Relaxed structures: Fm-3m BaF2(111) on I-42d AgGaTe2(101)

8 cells of BaF2(111) on 3 of AgGaTe2(101), with [1-21] along [11-1]; the film is strained by +0.6% and −2.2% in the plane and +0.8% along its normal. The learned potential PET-MAD placed the film on the substrate, for up to three pairs of terminations. DFT then relaxed up to 6 Å on each side of the interface, with the rest of the substrate held and the rest of the film rigid, and the same atoms of each slab alone.

The interface (24 Ag, 48 Ba, 96 F, 24 Ga and 48 Te atoms), relaxed in r2SCAN+rVV10:
240
Lattice="-3.1598 6.8112 0 -15.799 -6.8112 0 0 0 57.6" pbc="T T F"
Te -11.688 -2.787 7.259
Te -8.528 4.024 7.259
Te -2.209 4.024 7.259
Ag -15.964 -4.25 7.983
Ag -12.804 2.561 7.983
Ag -6.484 2.561 7.983
Ag -16.153 -1.406 8.689
Ag -9.834 -1.406 8.689
Ag -3.514 -1.406 8.689
Te -14.064 -5.615 9.171
Te -10.905 1.196 9.171
Te -4.585 1.196 9.171
Ga -12.554 -3.451 9.62
Ga -9.394 3.36 9.62
Ga -3.075 3.361 9.62
Te -14.069 -1.418 10.435
Te -7.75 -1.418 10.435
Te -4.59 5.393 10.435
Ga -15.785 -6.113 11.112
Ga -12.625 0.698 11.112
Ga -6.306 0.698 11.112
Te -11.052 -4.105 11.701
Te -7.892 2.707 11.701
Te -1.572 2.707 11.701
Ag -15.799 -1.984 12.518
Ag -9.479 -1.984 12.518
Ag -6.32 4.827 12.518
Te -17.491 0.085 13.217
Te -11.171 0.085 13.217
Te -4.852 0.085 13.217
Ag -12.639 -4.657 13.917
Ag -9.479 2.155 13.917
Ag -3.16 2.155 13.917
Te -14.219 -2.536 14.716
Te -7.9 -2.535 14.716
Te -4.74 4.276 14.716
Ga -12.639 -0.518 15.317
Ga -6.32 -0.518 15.317
Ga -3.16 6.293 15.317
Te -14.107 1.551 16.017
Te -7.788 1.551 16.017
Te -1.468 1.551 16.017
Ga -15.799 -3.191 16.716
Ga -9.479 -3.191 16.716
Ga -6.32 3.62 16.716
Te -17.379 -1.173 17.317
Te -11.059 -1.174 17.317
Te -4.74 -1.173 17.317
Ag -15.799 0.948 18.116
Ag -9.479 0.948 18.116
Ag -3.16 0.948 18.116
Te -14.331 -3.794 18.816
Te -11.171 3.017 18.816
Te -4.852 3.017 18.816
Ag -12.639 -1.725 19.516
Ag -6.32 -1.725 19.516
Ag -3.16 5.086 19.516
Te -14.219 0.396 20.314
Te -7.899 0.396 20.314
Te -1.58 0.396 20.314
Ga -15.799 -4.398 20.915
Ga -12.639 2.414 20.915
Ga -6.32 2.414 20.915
Te -17.267 -2.328 21.615
Te -10.947 -2.328 21.615
Te -7.788 4.483 21.615
Ga -15.799 -0.259 22.315
Ga -9.479 -0.259 22.315
Ga -3.16 -0.259 22.315
Te -14.219 -5.053 22.916
Te -11.059 1.758 22.916
Te -4.74 1.758 22.916
Ag -3.194 3.904 23.71
Ag -12.621 -2.934 23.776
Ag -9.448 3.874 23.791
Te -8.036 -0.863 24.446
Te -14.32 -0.805 24.383
Te -4.912 5.935 24.416
Ag -15.635 -5.831 25.16
Ag -6.152 1.067 25.23
Ag -12.386 1.045 25.258
Te -17.182 -3.571 25.677
Te -10.896 -3.565 25.857
Te -7.837 3.18 25.946
Ga -15.873 -1.361 26.409
Ga -6.341 5.266 26.534
Ga -9.47 -1.425 26.604
Ga -13.063 -3.999 27.135
Ga -3.403 2.674 27.125
Te -17.361 0.53 27.465
Te -4.631 0.451 27.482
Te -11.005 0.468 27.562
Ga -9.562 2.641 27.861
Te -4.417 4.725 28.199
Te -14.312 -2.117 28.305
Te -7.813 -2.101 28.483
F -8.811 2.413 29.575
F -2.34 1.729 30.626
F -13.866 0.888 30.719
F -10.341 -1.658 30.835
F -17.756 -0.862 30.757
F -6.24 0.021 30.844
F -14.132 -3.421 31.033
F -5.934 4.283 31.041
Ba -9.358 -3.921 31.525
Ba -16.68 -3.106 31.537
Ba -5.189 -2.217 31.544
Ba -8.707 0.22 31.47
Ba -4.81 2.033 31.52
Ba -12.759 -1.324 31.59
Ba -1.272 -0.521 31.575
Ba -16.326 1.113 31.592
F -7.704 -2.078 32.393
F -11.169 0.793 32.35
F -7.462 2.277 32.447
F -15.654 -5.373 32.506
F -11.677 -3.653 32.509
F -15.235 -1.097 32.51
F -3.78 -0.225 32.481
F -3.344 4.001 32.485
F -8.792 0.244 34.136
F -9.216 -3.961 34.173
F -16.701 -3.113 34.196
F -5.257 -2.256 34.175
F -12.725 -1.361 34.201
F -1.304 -0.559 34.212
F -16.309 1.141 34.221
F -4.874 2 34.17
Ba -15.641 -5.367 35.131
Ba -11.697 -3.666 35.137
Ba -7.736 -1.974 35.111
Ba -15.247 -1.118 35.134
Ba -3.785 -0.257 35.121
Ba -11.272 0.609 35.099
Ba -7.34 2.287 35.099
Ba -3.39 3.995 35.115
F -14.172 -3.37 36.028
F -10.223 -1.667 36.028
F -17.727 -0.816 36.028
F -6.273 0.036 36.028
F -13.778 0.887 36.028
F -2.323 1.739 36.028
F -9.828 2.59 36.028
F -5.878 4.293 36.028
F -15.645 -5.378 37.795
F -11.696 -3.676 37.795
F -7.746 -1.973 37.795
F -15.25 -1.122 37.795
F -3.796 -0.27 37.795
F -11.301 0.581 37.795
F -7.351 2.284 37.795
F -3.401 3.987 37.795
Ba -14.185 -3.381 38.703
Ba -10.235 -1.678 38.703
Ba -17.74 -0.827 38.703
Ba -6.285 0.025 38.703
Ba -13.79 0.876 38.703
Ba -2.336 1.727 38.703
Ba -9.84 2.579 38.703
Ba -5.891 4.282 38.703
F -13.119 -5.64 39.61
F -9.169 -3.937 39.61
F -16.674 -3.086 39.61
F -5.22 -2.235 39.61
F -12.724 -1.383 39.61
F -1.27 -0.532 39.61
F -8.774 0.32 39.61
F -4.825 2.022 39.61
F -14.197 -3.392 41.378
F -10.247 -1.689 41.378
F -17.752 -0.838 41.378
F -6.298 0.014 41.378
F -13.802 0.865 41.378
F -2.348 1.716 41.378
F -9.852 2.568 41.378
F -5.903 4.271 41.378
Ba -13.132 -5.651 42.285
Ba -9.182 -3.949 42.285
Ba -16.687 -3.097 42.285
Ba -5.232 -2.246 42.285
Ba -12.737 -1.395 42.285
Ba -1.283 -0.543 42.285
Ba -8.787 0.308 42.285
Ba -4.837 2.011 42.285
F -15.621 -5.356 43.192
F -11.671 -3.654 43.192
F -7.721 -1.951 43.192
F -15.226 -1.099 43.192
F -3.772 -0.248 43.192
F -11.276 0.604 43.192
F -7.326 2.306 43.192
F -3.377 4.009 43.192
F -13.144 -5.662 44.96
F -9.194 -3.959 44.96
F -16.699 -3.108 44.96
F -5.244 -2.257 44.96
F -12.749 -1.405 44.96
F -1.295 -0.554 44.96
F -8.799 0.298 44.96
F -4.849 2 44.96
Ba -15.626 -5.365 45.879
Ba -11.676 -3.662 45.879
Ba -7.726 -1.959 45.879
Ba -15.231 -1.108 45.879
Ba -3.777 -0.257 45.879
Ba -11.281 0.595 45.879
Ba -7.331 2.298 45.879
Ba -3.382 4 45.879
F -14.168 -3.367 46.805
F -10.218 -1.664 46.805
F -17.722 -0.813 46.805
F -6.268 0.039 46.805
F -13.773 0.89 46.805
F -2.318 1.742 46.805
F -9.823 2.593 46.805
F -5.873 4.296 46.805
F -15.639 -5.37 48.532
F -11.689 -3.667 48.532
F -7.739 -1.964 48.532
F -15.244 -1.113 48.532
F -3.789 -0.261 48.532
F -11.294 0.59 48.532
F -7.344 2.293 48.532
F -3.394 3.996 48.532
Ba -14.176 -3.372 49.458
Ba -10.226 -1.669 49.458
Ba -17.731 -0.818 49.458
Ba -6.277 0.034 49.458
Ba -13.781 0.885 49.458
Ba -2.327 1.736 49.458
Ba -9.832 2.588 49.458
Ba -5.882 4.291 49.458
F -13.116 -5.635 50.308
F -9.167 -3.932 50.308
F -16.671 -3.081 50.308
F -5.217 -2.23 50.308
F -12.721 -1.378 50.308
F -1.267 -0.527 50.308
F -8.772 0.325 50.308
F -4.822 2.027 50.308

The strained slab of Fm-3m BaF2(111) alone (48 Ba and 96 F atoms), relaxed in r2SCAN+rVV10:
144
Lattice="-3.1598 6.8112 0 -15.799 -6.8112 0 0 0 33.6" pbc="T T F"
F -14.197 -3.408 6.989
F -10.247 -1.706 6.987
F -17.75 -0.854 6.987
F -6.295 -0.004 6.987
F -13.801 0.849 6.987
F -2.344 1.698 6.987
F -9.85 2.55 6.987
F -5.902 4.252 6.988
Ba -16.689 -3.118 7.835
Ba -12.741 -1.413 7.837
Ba -8.791 0.288 7.834
Ba -16.296 1.141 7.837
Ba -4.842 1.99 7.838
Ba -12.346 2.843 7.835
Ba -8.395 4.545 7.835
Ba -4.445 6.247 7.835
F -15.621 -5.376 8.763
F -11.673 -3.674 8.764
F -7.723 -1.973 8.76
F -15.228 -1.119 8.763
F -3.773 -0.27 8.762
F -11.278 0.585 8.762
F -7.329 2.284 8.762
F -3.377 3.989 8.762
F -16.698 -3.123 10.488
F -12.749 -1.42 10.488
F -8.8 0.282 10.488
F -16.304 1.134 10.489
F -4.849 1.986 10.487
F -12.354 2.837 10.489
F -8.405 4.539 10.488
F -4.454 6.242 10.488
Ba -15.632 -5.382 11.415
Ba -11.682 -3.679 11.416
Ba -7.732 -1.977 11.415
Ba -15.237 -1.125 11.416
Ba -3.783 -0.274 11.416
Ba -11.288 0.577 11.415
Ba -7.338 2.279 11.416
Ba -3.387 3.983 11.415
F -14.167 -3.382 12.333
F -10.217 -1.679 12.333
F -17.722 -0.828 12.333
F -6.268 0.024 12.333
F -13.772 0.875 12.333
F -2.318 1.726 12.333
F -9.822 2.578 12.333
F -5.873 4.281 12.333
F -15.64 -5.391 14.101
F -11.69 -3.688 14.101
F -7.74 -1.985 14.101
F -15.245 -1.134 14.101
F -3.791 -0.282 14.101
F -11.295 0.569 14.101
F -7.345 2.272 14.101
F -3.396 3.975 14.101
Ba -14.18 -3.393 15.008
Ba -10.23 -1.69 15.008
Ba -17.734 -0.839 15.008
Ba -6.28 0.012 15.008
Ba -13.785 0.864 15.008
Ba -2.33 1.715 15.008
Ba -9.835 2.567 15.008
Ba -5.885 4.269 15.008
F -13.114 -5.652 15.915
F -9.164 -3.95 15.915
F -16.669 -3.098 15.915
F -5.214 -2.247 15.915
F -12.719 -1.395 15.915
F -1.265 -0.544 15.915
F -8.769 0.307 15.915
F -4.819 2.01 15.915
F -14.192 -3.404 17.683
F -10.242 -1.701 17.683
F -17.746 -0.85 17.683
F -6.292 0.002 17.683
F -13.797 0.853 17.683
F -2.342 1.704 17.683
F -9.847 2.556 17.683
F -5.897 4.258 17.683
Ba -16.681 -3.11 18.591
Ba -12.731 -1.407 18.591
Ba -8.782 0.296 18.591
Ba -16.286 1.148 18.591
Ba -4.832 1.999 18.591
Ba -12.336 2.85 18.591
Ba -8.387 4.553 18.591
Ba -4.437 6.256 18.591
F -15.615 -5.369 19.498
F -11.666 -3.666 19.498
F -7.716 -1.963 19.498
F -15.22 -1.112 19.498
F -3.766 -0.26 19.498
F -11.271 0.591 19.498
F -7.321 2.294 19.498
F -3.371 3.997 19.498
F -16.693 -3.12 21.265
F -12.743 -1.418 21.265
F -8.794 0.285 21.265
F -16.298 1.137 21.265
F -4.844 1.988 21.265
F -12.348 2.84 21.265
F -8.399 4.542 21.265
F -4.449 6.245 21.265
Ba -15.62 -5.377 22.184
Ba -11.671 -3.674 22.184
Ba -7.721 -1.972 22.184
Ba -15.226 -1.12 22.184
Ba -3.771 -0.269 22.184
Ba -11.276 0.583 22.184
Ba -7.326 2.285 22.184
Ba -3.376 3.988 22.184
F -14.162 -3.379 23.111
F -10.212 -1.676 23.111
F -17.717 -0.825 23.111
F -6.263 0.027 23.111
F -13.767 0.878 23.111
F -2.313 1.729 23.111
F -9.817 2.581 23.111
F -5.868 4.284 23.111
F -15.633 -5.382 24.837
F -11.683 -3.679 24.837
F -7.734 -1.976 24.837
F -15.238 -1.125 24.837
F -3.784 -0.274 24.837
F -11.289 0.578 24.837
F -7.339 2.281 24.837
F -3.389 3.984 24.837
Ba -14.171 -3.384 25.764
Ba -10.221 -1.681 25.764
Ba -17.726 -0.83 25.764
Ba -6.271 0.021 25.764
Ba -13.776 0.873 25.764
Ba -2.322 1.724 25.764
Ba -9.826 2.576 25.764
Ba -5.876 4.278 25.764
F -13.111 -5.647 26.613
F -9.161 -3.945 26.613
F -16.666 -3.093 26.613
F -5.211 -2.242 26.613
F -12.716 -1.39 26.613
F -1.262 -0.539 26.613
F -8.766 0.312 26.613
F -4.816 2.015 26.613

The interface (24 Ag, 48 Ba, 96 F, 24 Ga and 48 Te atoms), relaxed in r2SCAN+rVV10:
240
Lattice="-3.1598 6.8112 0 -15.799 -6.8112 0 0 0 57.6" pbc="T T F"
Te -14.139 -5.548 7.283
Te -10.979 1.263 7.283
Te -4.66 1.263 7.283
Te -14.206 -1.323 8.223
Te -7.886 -1.323 8.223
Te -4.727 5.488 8.223
Ga -13.032 -3.6 8.493
Ga -9.872 3.211 8.493
Ga -3.552 3.211 8.493
Ga -15.827 -6.21 9.151
Ga -12.667 0.601 9.151
Ga -6.348 0.601 9.151
Te -10.935 -4.075 9.914
Te -7.775 2.736 9.914
Te -1.456 2.736 9.914
Ag -15.658 -1.855 10.531
Ag -9.338 -1.854 10.531
Ag -6.178 4.957 10.531
Te -17.527 0.058 11.29
Te -11.207 0.058 11.29
Te -4.888 0.058 11.29
Ag -12.67 -4.686 11.995
Ag -9.51 2.125 11.995
Ag -3.191 2.126 11.995
Te -14.219 -2.536 12.809
Te -7.9 -2.535 12.809
Te -4.74 4.276 12.809
Ga -12.639 -0.518 13.41
Ga -6.32 -0.518 13.41
Ga -3.16 6.293 13.41
Te -14.107 1.551 14.109
Te -7.788 1.551 14.109
Te -1.468 1.551 14.109
Ga -15.799 -3.191 14.809
Ga -9.479 -3.191 14.809
Ga -6.32 3.62 14.809
Te -17.379 -1.173 15.41
Te -11.059 -1.174 15.41
Te -4.74 -1.173 15.41
Ag -15.799 0.948 16.209
Ag -9.479 0.948 16.209
Ag -3.16 0.948 16.209
Te -14.331 -3.794 16.909
Te -11.171 3.017 16.909
Te -4.852 3.017 16.909
Ag -12.639 -1.725 17.608
Ag -6.32 -1.725 17.608
Ag -3.16 5.086 17.608
Te -14.219 0.396 18.407
Te -7.899 0.396 18.407
Te -1.58 0.396 18.407
Ga -15.799 -4.398 19.008
Ga -12.639 2.414 19.008
Ga -6.32 2.414 19.008
Te -17.267 -2.328 19.708
Te -10.947 -2.328 19.708
Te -7.788 4.483 19.708
Ga -15.799 -0.259 20.408
Ga -9.479 -0.259 20.408
Ga -3.16 -0.259 20.408
Te -14.219 -5.053 21.008
Te -11.059 1.758 21.008
Te -4.74 1.758 21.008
Ag -12.639 -2.932 21.807
Ag -9.479 3.88 21.807
Ag -3.16 3.879 21.807
Te -14.331 -0.863 22.507
Te -8.011 -0.863 22.507
Te -4.852 5.949 22.507
Ag -15.799 -5.604 23.207
Ag -12.639 1.207 23.207
Ag -6.32 1.207 23.207
Te -11.001 -3.442 23.961
Te -1.583 3.339 24.027
Te -7.848 3.371 23.988
Ga -15.779 -1.484 24.626
Ga -9.452 -1.449 24.641
Ga -6.279 5.366 24.652
Te -17.185 0.661 25.247
Te -4.607 0.649 25.29
Te -10.888 0.67 25.274
Ga -12.485 -4.12 25.986
Ga -9.374 2.727 26.008
Ga -3.114 2.688 26.068
Te -14.093 -2.079 26.576
Te -7.829 -2.077 26.628
Te -4.641 4.81 26.655
Ag -12.919 0.432 27.041
Ag -6.652 0.459 27.044
Ag -16.017 -6.261 27.051
Ag -15.763 -3.446 28.117
Ag -9.217 -3.76 28.204
Ag -6.635 3.898 28.169
Te -11.655 -4.882 28.29
Te -2.165 1.905 28.332
Te -8.485 1.983 28.301
F -15.586 -3.025 30.543
F -11.408 2.958 30.461
F -7.269 4.649 30.506
F -11.7 -1.31 30.704
F -3.398 6.328 30.66
F -7.717 0.319 30.81
F -3.893 2.075 30.965
F -15.258 1.203 31.167
Ba -14.601 -5.318 31.534
Ba -6.678 -1.919 31.454
Ba -14.163 -1.043 31.534
Ba -2.721 -0.175 31.508
Ba -10.242 0.662 31.464
Ba -2.368 4.075 31.492
Ba -10.668 -3.549 31.597
Ba -6.316 2.347 31.577
F -9.148 -1.597 32.438
F -5.232 0.019 32.444
F -12.657 0.996 32.448
F -1.257 1.837 32.435
F -8.821 2.68 32.425
F -13.173 -3.27 32.483
F -16.709 -0.819 32.452
F -4.863 4.395 32.459
F -6.703 -1.917 34.139
F -10.243 0.652 34.142
F -14.611 -5.317 34.169
F -10.653 -3.59 34.216
F -14.2 -1.041 34.175
F -2.75 -0.189 34.167
F -6.321 2.348 34.188
F -2.37 4.053 34.164
Ba -13.148 -3.313 35.11
Ba -9.18 -1.594 35.092
Ba -16.695 -0.758 35.086
Ba -5.238 0.085 35.086
Ba -12.738 0.948 35.091
Ba -1.297 1.805 35.092
Ba -8.808 2.652 35.096
Ba -4.842 4.358 35.096
F -15.627 -3.012 36.01
F -11.677 -1.309 36.01
F -7.728 0.394 36.01
F -15.232 1.245 36.01
F -3.778 2.096 36.01
F -11.282 2.948 36.01
F -7.333 4.651 36.01
F -3.383 6.354 36.01
F -13.15 -3.318 37.778
F -9.2 -1.615 37.778
F -16.705 -0.764 37.778
F -5.251 0.088 37.778
F -12.755 0.939 37.778
F -1.301 1.791 37.778
F -8.805 2.642 37.778
F -4.856 4.345 37.778
Ba -15.64 -3.023 38.686
Ba -11.69 -1.321 38.686
Ba -7.74 0.382 38.686
Ba -15.245 1.234 38.686
Ba -3.79 2.085 38.686
Ba -11.295 2.936 38.686
Ba -7.345 4.639 38.686
Ba -3.395 6.342 38.686
F -14.574 -5.282 39.593
F -10.624 -3.58 39.593
F -6.674 -1.877 39.593
F -14.179 -1.025 39.593
F -2.725 -0.174 39.593
F -10.229 0.678 39.593
F -6.279 2.38 39.593
F -2.33 4.083 39.593
F -15.652 -3.034 41.36
F -11.702 -1.331 41.36
F -7.752 0.371 41.36
F -15.257 1.223 41.36
F -3.802 2.074 41.36
F -11.307 2.926 41.36
F -7.357 4.628 41.36
F -3.407 6.331 41.36
Ba -14.586 -5.294 42.268
Ba -10.637 -3.591 42.268
Ba -6.687 -1.888 42.268
Ba -14.191 -1.037 42.268
Ba -2.737 -0.185 42.268
Ba -10.242 0.666 42.268
Ba -6.292 2.369 42.268
Ba -2.342 4.072 42.268
F -13.126 -3.296 43.175
F -9.176 -1.593 43.175
F -16.68 -0.741 43.175
F -5.226 0.11 43.175
F -12.731 0.961 43.175
F -1.276 1.813 43.175
F -8.781 2.664 43.175
F -4.831 4.367 43.175
F -14.598 -5.304 44.943
F -10.649 -3.602 44.943
F -6.699 -1.899 44.943
F -14.203 -1.048 44.943
F -2.749 -0.196 44.943
F -10.254 0.655 44.943
F -6.304 2.358 44.943
F -2.354 4.061 44.943
Ba -13.131 -3.304 45.861
Ba -9.181 -1.602 45.861
Ba -16.685 -0.75 45.861
Ba -5.231 0.101 45.861
Ba -12.736 0.953 45.861
Ba -1.281 1.804 45.861
Ba -8.786 2.655 45.861
Ba -4.836 4.358 45.861
F -15.622 -3.009 46.788
F -11.672 -1.306 46.788
F -7.723 0.397 46.788
F -15.227 1.248 46.788
F -3.773 2.099 46.788
F -11.277 2.951 46.788
F -7.328 4.654 46.788
F -3.378 6.356 46.788
F -13.143 -3.309 48.515
F -9.194 -1.606 48.515
F -16.698 -0.755 48.515
F -5.244 0.096 48.515
F -12.748 0.948 48.515
F -1.294 1.799 48.515
F -8.799 2.651 48.515
F -4.849 4.353 48.515
Ba -15.631 -3.014 49.441
Ba -11.681 -1.311 49.441
Ba -7.731 0.391 49.441
Ba -15.236 1.243 49.441
Ba -3.782 2.094 49.441
Ba -11.286 2.946 49.441
Ba -7.336 4.648 49.441
Ba -3.386 6.351 49.441
F -14.571 -5.277 50.291
F -10.621 -3.575 50.291
F -6.671 -1.872 50.291
F -14.176 -1.02 50.291
F -2.722 -0.169 50.291
F -10.226 0.682 50.291
F -6.276 2.385 50.291
F -2.327 4.088 50.291
